Relaxed surfaces of YMnCoSi2 (P4/nmm)

Miller indices refer to the conventional cell with roughly a = 3.9 Å, c = 10.1 Å. A slab's termination, or an adsorbate's site, needn't be the most stable one. Unless it was free, the lattice is the bulk crystal's, which may come from another functional.

A (103) slab (8 Co, 8 Mn, 16 Si and 8 Y atoms), relaxed in r2SCAN:
40
Lattice="3.9052 0 0 0 15.5194 0 0 0 24.2642" pbc="T T F"
Mn 2.929 14.731 7.637
Si 2.929 12.265 7.709
Co 0.976 7.023 8.005
Si 0.976 4.818 8.169
Y 0.976 10.14 8.243
Y 2.929 2.618 8.519
Si 2.929 7.822 8.489
Si 0.976 0.357 8.621
Mn 0.976 13.336 8.837
Co 2.929 5.548 8.996
Mn 2.929 11.887 10.166
Co 0.976 4.068 10.301
Si 2.929 9.432 10.373
Si 0.976 1.832 10.606
Y 0.976 7.13 10.757
Y 2.929 15.09 10.916
Si 2.929 4.815 11.131
Si 0.976 12.823 11.299
Co 2.929 2.589 11.506
Mn 0.976 10.376 11.489
Co 0.976 1.139 12.758
Mn 2.929 8.871 12.775
Si 2.929 6.424 12.965
Si 0.976 14.432 13.133
Y 0.976 4.157 13.348
Y 2.929 12.117 13.507
Si 2.929 1.895 13.658
Si 0.976 9.815 13.891
Co 2.929 15.179 13.963
Mn 0.976 7.36 14.098
Co 0.976 13.699 15.268
Mn 2.929 5.911 15.428
Si 2.929 3.371 15.643
Y 0.976 1.11 15.745
Si 0.976 11.424 15.775
Y 2.929 9.107 16.021
Si 2.929 14.429 16.095
Co 2.929 12.224 16.259
Mn 0.976 4.516 16.627
Si 0.976 6.982 16.556

A (104) slab (10 Co, 10 Mn, 20 Si and 10 Y atoms, net moment 0.3 μB), relaxed in r2SCAN with the first 18 atoms held:
50
Lattice="3.9052 0 0 0 18.6441 0 0 0 26.1358" pbc="T T F"
Y 2.929 4.572 11.147
Si 0.976 6.888 11.124
Si 0.976 2.276 11.2
Si 2.929 14.394 11.914
Si 2.929 9.782 11.99
Y 0.976 12.098 11.967
Co 2.929 7.517 12.09
Mn 2.929 16.839 12.09
Co 0.976 5.881 13.156
Mn 0.976 15.203 13.156
Y 2.929 1.3 13.279
Si 0.976 3.616 13.256
Si 0.976 17.648 13.332
Si 2.929 11.122 14.046
Si 2.929 6.511 14.122
Y 0.976 8.826 14.099
Co 2.929 4.245 14.222
Mn 2.929 13.567 14.222
Si 2.929 2.283 7.57
Mn 2.929 4.724 7.841
Y 0.976 0.228 7.903
Mn 0.976 3.17 8.851
Si 0.976 5.688 8.972
Y 2.929 7.936 9.148
Si 0.976 10.16 9.061
Co 0.976 12.369 9.214
Si 2.929 17.624 9.689
Si 2.929 13.094 9.801
Mn 2.929 1.489 9.955
Co 2.929 10.776 9.977
Y 0.976 15.369 9.959
Mn 0.976 18.462 11.007
Co 0.976 9.139 11.085
Co 0.976 2.626 15.285
Mn 0.976 11.874 15.305
Si 0.976 0.382 15.372
Y 2.929 16.644 15.43
Si 0.976 14.328 15.46
Y 0.976 5.476 16.113
Si 2.929 3.232 16.246
Co 2.929 0.992 16.272
Si 2.929 7.723 16.28
Mn 2.929 10.261 16.413
Co 0.976 17.961 17.328
Mn 0.976 8.711 17.412
Y 2.929 13.33 17.454
Si 0.976 15.655 17.577
Si 0.976 11.157 17.686
Co 2.929 16.365 18.168
Si 2.929 18.55 18.17
